Relaxed structures: Rb2CdF2Cl2

In Rb2CdF2Cl2, every Cl atom was replaced by Br or I. Each began in the structure of Rb2CdF2Cl2, and the atoms and the lattice relaxed within its symmetry.

Rb2CdF2Cl2 (I4/mmm), relaxed in BEEF-vdW (VASP):
{"group": "I4/mmm", "cell": {"a": 4.718, "c": 16.31}, "sites": [["Cd", "2a", 0, 0, 0], ["Cl", "4e", 0, 0, 0.1603], ["F", "4c", 0, 0.5, 0], ["Rb", "4e", 0, 0, 0.3717]]}

Rb2CdF2Cl2 (I4/mmm), relaxed in r2SCAN+D3(BJ) (our DFT code):
{"group": "I4/mmm", "cell": {"a": 4.56, "c": 15.656}, "sites": [["Cd", "2a", 0, 0, 0], ["Cl", "4e", 0, 0, 0.1632], ["F", "4c", 0, 0.5, 0], ["Rb", "4e", 0, 0, 0.3738]]}

Rb2CdF2Cl2 (I4/mmm), relaxed in B3LYP+SOC (our DFT code):
{"group": "I4/mmm", "cell": {"a": 4.661, "c": 16.286}, "sites": [["Cd", "2a", 0, 0, 0], ["Cl", "4e", 0, 0, 0.159], ["F", "4c", 0, 0.5, 0], ["Rb", "4e", 0, 0, 0.3725]]}

Rb2CdF2Cl2 (I4/mmm), relaxed in WC (SIESTA):
{"group": "I4/mmm", "cell": {"a": 4.579, "c": 15.703}, "sites": [["Cd", "2a", 0, 0, 0], ["Cl", "4e", 0, 0, 0.162], ["F", "4c", 0, 0.5, 0], ["Rb", "4e", 0, 0, 0.3755]]}

Rb2CdF2Br2 (I4/mmm), relaxed in PBEsol (our DFT code):
{"group": "I4/mmm", "cell": {"a": 4.656, "c": 16.207}, "sites": [["Br", "4e", 0, 0, 0.1634], ["Cd", "2a", 0, 0, 0], ["F", "4c", 0, 0.5, 0], ["Rb", "4e", 0, 0, 0.3819]]}

Rb2CdF2Br2 (I4/mmm), relaxed in BEEF-vdW (VASP):
{"group": "I4/mmm", "cell": {"a": 4.823, "c": 16.908}, "sites": [["Br", "4e", 0, 0, 0.1614], ["Cd", "2a", 0, 0, 0], ["F", "4c", 0, 0.5, 0], ["Rb", "4e", 0, 0, 0.3806]]}

Rb2CdF2Br2 (I4/mmm), relaxed in r2SCAN+D3(BJ) (our DFT code):
{"group": "I4/mmm", "cell": {"a": 4.645, "c": 16.157}, "sites": [["Br", "4e", 0, 0, 0.1654], ["Cd", "2a", 0, 0, 0], ["F", "4c", 0, 0.5, 0], ["Rb", "4e", 0, 0, 0.3817]]}

Rb2CdF2Br2 (I4/mmm), relaxed in HSE06 (our DFT code):
{"group": "I4/mmm", "cell": {"a": 4.71, "c": 16.667}, "sites": [["Br", "4e", 0, 0, 0.1605], ["Cd", "2a", 0, 0, 0], ["F", "4c", 0, 0.5, 0], ["Rb", "4e", 0, 0, 0.3816]]}

Rb2CdF2Br2 (I4/mmm), relaxed in B3LYP+SOC (our DFT code):
{"group": "I4/mmm", "cell": {"a": 4.765, "c": 16.99}, "sites": [["Br", "4e", 0, 0, 0.1591], ["Cd", "2a", 0, 0, 0], ["F", "4c", 0, 0.5, 0], ["Rb", "4e", 0, 0, 0.3823]]}

Rb2CdF2Br2 (I4/mmm), relaxed in WC (SIESTA):
{"group": "I4/mmm", "cell": {"a": 4.653, "c": 16.224}, "sites": [["Br", "4e", 0, 0, 0.1643], ["Cd", "2a", 0, 0, 0], ["F", "4c", 0, 0.5, 0], ["Rb", "4e", 0, 0, 0.3837]]}

Rb2CdF2I2 (I4/mmm), relaxed in PBEsol (our DFT code):
{"group": "I4/mmm", "cell": {"a": 4.784, "c": 17.118}, "sites": [["Cd", "2a", 0, 0, 0], ["F", "4c", 0, 0.5, 0], ["I", "4e", 0, 0, 0.1647], ["Rb", "4e", 0, 0, 0.3948]]}

Rb2CdF2I2 (I4/mmm), relaxed in BEEF-vdW (VASP):
{"group": "I4/mmm", "cell": {"a": 4.981, "c": 17.933}, "sites": [["Cd", "2a", 0, 0, 0], ["F", "4c", 0, 0.5, 0], ["I", "4e", 0, 0, 0.1614], ["Rb", "4e", 0, 0, 0.3943]]}

Rb2CdF2I2 (I4/mmm), relaxed in r2SCAN+D3(BJ) (our DFT code):
{"group": "I4/mmm", "cell": {"a": 4.782, "c": 17.079}, "sites": [["Cd", "2a", 0, 0, 0], ["F", "4c", 0, 0.5, 0], ["I", "4e", 0, 0, 0.1667], ["Rb", "4e", 0, 0, 0.3946]]}

Rb2CdF2I2 (I4/mmm), relaxed in HSE06 (our DFT code):
{"group": "I4/mmm", "cell": {"a": 4.851, "c": 17.832}, "sites": [["Cd", "2a", 0, 0, 0], ["F", "4c", 0, 0.5, 0], ["I", "4e", 0, 0, 0.1596], ["Rb", "4e", 0, 0, 0.3963]]}

Rb2CdF2I2 (I4/mmm), relaxed in B3LYP+SOC (our DFT code) (doubtful: it relaxed to a cell whose proportions differ from the given one's by over 8%):
{"group": "I4/mmm", "cell": {"a": 4.916, "c": 20.472}, "sites": [["Cd", "2a", 0, 0, 0], ["F", "4c", 0, 0.5, 0], ["I", "4e", 0, 0, 0.1407], ["Rb", "4e", 0, 0, 0.4097]]}

Rb2CdF2I2 (I4/mmm), relaxed in WC (SIESTA):
{"group": "I4/mmm", "cell": {"a": 4.772, "c": 17.121}, "sites": [["Cd", "2a", 0, 0, 0], ["F", "4c", 0, 0.5, 0], ["I", "4e", 0, 0, 0.1664], ["Rb", "4e", 0, 0, 0.3957]]}

Rb2CdF2Br2 (I4/mmm), held on the lattice of Rb2CdF2Cl2, relaxed in r2SCAN (our DFT code):
{"group": "I4/mmm", "cell": {"a": 4.585, "c": 15.81}, "sites": [["Br", "4e", 0, 0, 0.1684], ["Cd", "2a", 0, 0, 0], ["F", "4c", 0, 0.5, 0], ["Rb", "4e", 0, 0, 0.3813]]}

Rb2CdF2Br2 (I4/mmm), held on the lattice of Rb2CdF2Cl2, relaxed in PBEsol (our DFT code):
{"group": "I4/mmm", "cell": {"a": 4.573, "c": 15.681}, "sites": [["Br", "4e", 0, 0, 0.1682], ["Cd", "2a", 0, 0, 0], ["F", "4c", 0, 0.5, 0], ["Rb", "4e", 0, 0, 0.3808]]}

Rb2CdF2Br2 (I4/mmm), held on the lattice of Rb2CdF2Cl2, relaxed in BEEF-vdW (VASP):
{"group": "I4/mmm", "cell": {"a": 4.718, "c": 16.308}, "sites": [["Br", "4e", 0, 0, 0.1663], ["Cd", "2a", 0, 0, 0], ["F", "4c", 0, 0.5, 0], ["Rb", "4e", 0, 0, 0.3791]]}

Rb2CdF2Br2 (I4/mmm), held on the lattice of Rb2CdF2Cl2, relaxed in r2SCAN+D3(BJ) (our DFT code):
{"group": "I4/mmm", "cell": {"a": 4.56, "c": 15.655}, "sites": [["Br", "4e", 0, 0, 0.1696], ["Cd", "2a", 0, 0, 0], ["F", "4c", 0, 0.5, 0], ["Rb", "4e", 0, 0, 0.3814]]}

Rb2CdF2Br2 (I4/mmm), held on the lattice of Rb2CdF2Cl2, relaxed in HSE06 (our DFT code):
{"group": "I4/mmm", "cell": {"a": 4.617, "c": 16.059}, "sites": [["Br", "4e", 0, 0, 0.1662], ["Cd", "2a", 0, 0, 0], ["F", "4c", 0, 0.5, 0], ["Rb", "4e", 0, 0, 0.3797]]}

Rb2CdF2Br2 (I4/mmm), held on the lattice of Rb2CdF2Cl2, relaxed in B3LYP+SOC (our DFT code):
{"group": "I4/mmm", "cell": {"a": 4.662, "c": 16.285}, "sites": [["Br", "4e", 0, 0, 0.1656], ["Cd", "2a", 0, 0, 0], ["F", "4c", 0, 0.5, 0], ["Rb", "4e", 0, 0, 0.3796]]}

Rb2CdF2Br2 (I4/mmm), held on the lattice of Rb2CdF2Cl2, relaxed in WC (SIESTA):
{"group": "I4/mmm", "cell": {"a": 4.579, "c": 15.708}, "sites": [["Br", "4e", 0, 0, 0.1691], ["Cd", "2a", 0, 0, 0], ["F", "4c", 0, 0.5, 0], ["Rb", "4e", 0, 0, 0.3822]]}
